Relaxed structures from a DFT study of the etch step *NbF4 + *F → NbF5(g) (the Nb is an adatom, and takes F from the terrace) on Nb(110) with 0.8 F per nm² on its terrace

They can include metastable forms and reference structures, such as a clean host or a free molecule. Learned potentials proposed many of the starting structures, and made any amorphous part.

A slab (F5Nb65), relaxed in r2SCAN+rVV10 with the first 32 atoms held:
70
Lattice="11.4108 0 0 -3.8036 10.7582 0 0 0 22.5" pbc="T T F"
Nb 0.951 1.345 6
Nb 3.804 1.345 6
Nb 6.656 1.345 6
Nb 9.509 1.345 6
Nb 0 4.034 6
Nb 2.853 4.034 6
Nb 5.705 4.034 6
Nb 8.558 4.034 6
Nb -0.951 6.724 6
Nb 1.902 6.724 6
Nb 4.755 6.724 6
Nb 7.607 6.724 6
Nb -1.902 9.413 6
Nb 0.951 9.413 6
Nb 3.804 9.413 6
Nb 6.656 9.413 6
Nb 0 0 8.329
Nb 2.853 0 8.329
Nb 5.705 0 8.329
Nb 8.558 0 8.329
Nb -0.951 2.69 8.329
Nb 1.902 2.69 8.329
Nb 4.755 2.69 8.329
Nb 7.607 2.69 8.329
Nb -1.902 5.379 8.329
Nb 0.951 5.379 8.329
Nb 3.804 5.379 8.329
Nb 6.656 5.379 8.329
Nb -2.853 8.069 8.329
Nb 0 8.069 8.329
Nb 2.853 8.069 8.329
Nb 5.705 8.069 8.329
Nb 6.66 1.332 10.634
Nb 0.95 1.355 10.615
Nb 9.502 1.354 10.637
Nb -0.005 4.034 10.631
Nb -1.905 9.421 10.641
Nb 3.814 1.344 10.651
Nb 5.717 4.028 10.676
Nb 8.55 4.041 10.672
Nb 2.859 4.06 10.677
Nb -0.951 6.729 10.653
Nb 1.895 6.723 10.721
Nb 4.756 6.72 10.673
Nb 7.617 6.719 10.696
Nb 0.951 9.405 10.697
Nb 3.804 9.398 10.702
Nb 6.649 9.403 10.657
Nb 8.509 0.04 12.839
Nb -0.009 0.079 12.849
Nb 4.835 2.64 12.837
Nb 2.794 0.044 12.91
Nb 5.65 0.031 12.891
Nb 7.671 2.624 12.904
Nb -0.895 2.69 12.9
Nb 1.886 2.671 12.85
Nb -1.85 5.323 12.858
Nb -2.793 8.077 12.859
Nb 5.756 8.099 12.935
Nb -0.134 8.158 12.938
Nb 3.836 5.346 12.961
Nb 0.894 5.391 12.955
Nb 6.692 5.319 13.151
Nb 2.849 8.086 13.18
F 1.154 7.019 14.331
Nb 4.835 6.749 15.035
F 6.075 8.351 15.114
F 3.557 5.184 15.16
F 6.46 5.539 15.269
F 3.295 8.017 15.316

A slab (F5Nb65), relaxed in r2SCAN+rVV10 with the first 32 atoms held:
70
Lattice="11.4108 0 0 -3.8036 10.7582 0 0 0 22.5" pbc="T T F"
Nb 0.951 1.345 6
Nb 3.804 1.345 6
Nb 6.656 1.345 6
Nb 9.509 1.345 6
Nb 0 4.034 6
Nb 2.853 4.034 6
Nb 5.705 4.034 6
Nb 8.558 4.034 6
Nb -0.951 6.724 6
Nb 1.902 6.724 6
Nb 4.755 6.724 6
Nb 7.607 6.724 6
Nb -1.902 9.413 6
Nb 0.951 9.413 6
Nb 3.804 9.413 6
Nb 6.656 9.413 6
Nb 0 0 8.329
Nb 2.853 0 8.329
Nb 5.705 0 8.329
Nb 8.558 0 8.329
Nb -0.951 2.69 8.329
Nb 1.902 2.69 8.329
Nb 4.755 2.69 8.329
Nb 7.607 2.69 8.329
Nb -1.902 5.379 8.329
Nb 0.951 5.379 8.329
Nb 3.804 5.379 8.329
Nb 6.656 5.379 8.329
Nb -2.853 8.069 8.329
Nb 0 8.069 8.329
Nb 2.853 8.069 8.329
Nb 5.705 8.069 8.329
Nb 0.972 1.33 10.614
Nb 3.828 1.339 10.628
Nb 6.651 1.346 10.62
Nb -0.954 6.728 10.619
Nb -1.888 9.391 10.627
Nb 9.503 1.355 10.666
Nb -0.012 4.038 10.665
Nb 8.539 4.047 10.71
Nb 2.866 4.056 10.667
Nb 5.7 4.056 10.714
Nb 1.892 6.73 10.677
Nb 4.734 6.738 10.693
Nb 7.585 6.721 10.714
Nb 0.97 9.399 10.678
Nb 3.794 9.422 10.679
Nb 6.642 9.395 10.667
Nb 0.073 0.008 12.839
Nb 1.917 2.621 12.843
Nb 4.803 2.672 12.824
Nb -2.816 8.023 12.825
Nb 5.657 0.077 12.909
Nb 8.501 0.077 12.863
Nb -0.822 2.6 12.895
Nb 7.634 2.636 12.936
Nb -1.842 5.37 12.936
Nb 0.865 5.407 12.858
Nb -0.09 8.088 12.911
Nb -0.945 10.754 12.883
Nb 3.72 5.387 12.995
Nb 5.671 8.147 12.988
Nb 2.757 8.135 13.115
Nb 6.555 5.454 13.278
F 8.227 4.269 14.283
Nb 4.607 6.839 15.07
F 3.416 5.205 15.181
F 5.742 8.512 15.176
F 2.955 7.999 15.257
F 6.244 5.675 15.37

A slab (F5Nb65), relaxed in r2SCAN+rVV10 with the first 32 atoms held:
70
Lattice="11.4108 0 0 -3.8036 10.7582 0 0 0 22.5" pbc="T T F"
Nb 0.951 1.345 6
Nb 3.804 1.345 6
Nb 6.656 1.345 6
Nb 9.509 1.345 6
Nb 0 4.034 6
Nb 2.853 4.034 6
Nb 5.705 4.034 6
Nb 8.558 4.034 6
Nb -0.951 6.724 6
Nb 1.902 6.724 6
Nb 4.755 6.724 6
Nb 7.607 6.724 6
Nb -1.902 9.413 6
Nb 0.951 9.413 6
Nb 3.804 9.413 6
Nb 6.656 9.413 6
Nb 0 0 8.329
Nb 2.853 0 8.329
Nb 5.705 0 8.329
Nb 8.558 0 8.329
Nb -0.951 2.69 8.329
Nb 1.902 2.69 8.329
Nb 4.755 2.69 8.329
Nb 7.607 2.69 8.329
Nb -1.902 5.379 8.329
Nb 0.951 5.379 8.329
Nb 3.804 5.379 8.329
Nb 6.656 5.379 8.329
Nb -2.853 8.069 8.329
Nb 0 8.069 8.329
Nb 2.853 8.069 8.329
Nb 5.705 8.069 8.329
Nb 0.974 1.328 10.613
Nb 3.83 1.339 10.626
Nb 6.652 1.345 10.62
Nb -0.953 6.727 10.62
Nb -1.887 9.391 10.627
Nb 9.503 1.354 10.666
Nb -0.011 4.036 10.666
Nb 8.541 4.047 10.71
Nb 2.866 4.056 10.667
Nb 5.702 4.055 10.714
Nb 1.892 6.729 10.679
Nb 4.735 6.738 10.693
Nb 7.587 6.721 10.714
Nb 0.971 9.398 10.679
Nb 3.795 9.42 10.678
Nb 6.641 9.394 10.666
Nb 0.069 0.009 12.84
Nb 1.919 2.62 12.839
Nb 4.809 2.671 12.824
Nb -2.82 8.024 12.823
Nb 5.66 0.075 12.909
Nb 8.502 0.071 12.862
Nb -0.819 2.596 12.896
Nb 7.635 2.636 12.936
Nb -1.841 5.37 12.937
Nb 0.866 5.407 12.863
Nb -0.09 8.086 12.911
Nb -0.941 10.748 12.883
Nb 3.72 5.385 12.994
Nb 5.669 8.147 12.994
Nb 2.761 8.133 13.118
Nb 6.554 5.453 13.28
F 8.227 4.268 14.282
Nb 4.602 6.83 15.072
F 3.412 5.195 15.182
F 5.745 8.498 15.182
F 2.955 7.994 15.26
F 6.243 5.669 15.372

A slab (F5Nb65), relaxed in r2SCAN+rVV10 with the first 32 atoms held:
70
Lattice="11.4108 0 0 -3.8036 10.7582 0 0 0 22.5" pbc="T T F"
Nb 0.951 1.345 6
Nb 3.804 1.345 6
Nb 6.656 1.345 6
Nb 9.509 1.345 6
Nb 0 4.034 6
Nb 2.853 4.034 6
Nb 5.705 4.034 6
Nb 8.558 4.034 6
Nb -0.951 6.724 6
Nb 1.902 6.724 6
Nb 4.755 6.724 6
Nb 7.607 6.724 6
Nb -1.902 9.413 6
Nb 0.951 9.413 6
Nb 3.804 9.413 6
Nb 6.656 9.413 6
Nb 0 0 8.329
Nb 2.853 0 8.329
Nb 5.705 0 8.329
Nb 8.558 0 8.329
Nb -0.951 2.69 8.329
Nb 1.902 2.69 8.329
Nb 4.755 2.69 8.329
Nb 7.607 2.69 8.329
Nb -1.902 5.379 8.329
Nb 0.951 5.379 8.329
Nb 3.804 5.379 8.329
Nb 6.656 5.379 8.329
Nb -2.853 8.069 8.329
Nb 0 8.069 8.329
Nb 2.853 8.069 8.329
Nb 5.705 8.069 8.329
Nb 0.947 1.345 10.64
Nb 9.499 1.354 10.637
Nb 8.579 4.029 10.636
Nb -1.899 9.412 10.636
Nb 0.947 9.425 10.639
Nb 6.642 9.411 10.629
Nb 3.799 1.37 10.695
Nb 6.639 1.36 10.687
Nb 0.021 4.036 10.694
Nb 2.859 4.046 10.673
Nb 5.718 4.027 10.697
Nb -0.927 6.715 10.693
Nb 1.907 6.73 10.683
Nb 4.754 6.719 10.666
Nb 7.625 6.714 10.659
Nb 3.798 9.424 10.66
Nb -0.936 2.687 12.83
Nb 2.765 8.154 12.85
Nb 7.559 10.737 12.839
Nb -0.936 10.756 12.816
Nb 1.912 2.716 12.935
Nb 7.679 2.652 12.899
Nb 6.801 5.304 12.887
Nb 9.492 5.375 12.914
Nb -0.044 8.125 12.897
Nb 5.704 8.089 12.947
Nb 8.54 8.095 12.859
Nb 1.915 10.745 12.904
Nb 4.777 10.744 12.913
Nb 3.847 5.447 12.976
Nb 4.785 2.72 13.191
Nb 0.982 5.438 13.193
F 5.423 6.393 14.257
F 1.847 2.607 15.07
Nb 2.982 4.282 15.206
F 4.457 2.864 15.297
F 1.128 5.134 15.296
F 3.842 5.546 16.302

A slab (F5Nb65), relaxed in r2SCAN+rVV10 with the first 32 atoms held:
70
Lattice="11.4108 0 0 -3.8036 10.7582 0 0 0 22.5" pbc="T T F"
Nb 0.951 1.345 6
Nb 3.804 1.345 6
Nb 6.656 1.345 6
Nb 9.509 1.345 6
Nb 0 4.034 6
Nb 2.853 4.034 6
Nb 5.705 4.034 6
Nb 8.558 4.034 6
Nb -0.951 6.724 6
Nb 1.902 6.724 6
Nb 4.755 6.724 6
Nb 7.607 6.724 6
Nb -1.902 9.413 6
Nb 0.951 9.413 6
Nb 3.804 9.413 6
Nb 6.656 9.413 6
Nb 0 0 8.329
Nb 2.853 0 8.329
Nb 5.705 0 8.329
Nb 8.558 0 8.329
Nb -0.951 2.69 8.329
Nb 1.902 2.69 8.329
Nb 4.755 2.69 8.329
Nb 7.607 2.69 8.329
Nb -1.902 5.379 8.329
Nb 0.951 5.379 8.329
Nb 3.804 5.379 8.329
Nb 6.656 5.379 8.329
Nb -2.853 8.069 8.329
Nb 0 8.069 8.329
Nb 2.853 8.069 8.329
Nb 5.705 8.069 8.329
Nb 0.935 1.355 10.649
Nb 0 4.034 10.632
Nb -1.901 9.413 10.633
Nb 3.803 9.415 10.632
Nb 3.819 1.365 10.666
Nb 6.65 1.35 10.69
Nb 9.479 1.367 10.689
Nb 2.86 4.03 10.69
Nb 5.705 4.034 10.694
Nb 8.552 4.038 10.69
Nb -0.935 6.714 10.652
Nb 1.931 6.703 10.69
Nb 4.761 6.719 10.689
Nb 7.594 6.704 10.667
Nb 0.966 9.401 10.652
Nb 6.641 9.426 10.651
Nb 1.838 2.719 12.839
Nb -1.835 5.348 12.842
Nb -2.83 8.105 12.834
Nb 5.654 8.124 12.84
Nb -0.974 10.721 12.838
Nb 1.949 10.709 12.839
Nb -0.901 2.671 12.903
Nb 0.901 5.398 12.905
Nb -0.01 8.075 12.905
Nb 2.82 8.108 12.903
Nb 4.787 10.719 12.903
Nb -3.793 10.752 12.9
Nb 4.733 2.656 12.978
Nb 6.681 5.414 12.974
Nb 7.598 2.697 13.184
Nb 3.812 5.374 13.183
F 4.536 2.404 15.149
F 6.869 5.693 15.144
Nb 5.713 4.041 15.177
F 7.382 2.849 15.266
F 4.032 5.218 15.263
F 5.725 4.046 17.097
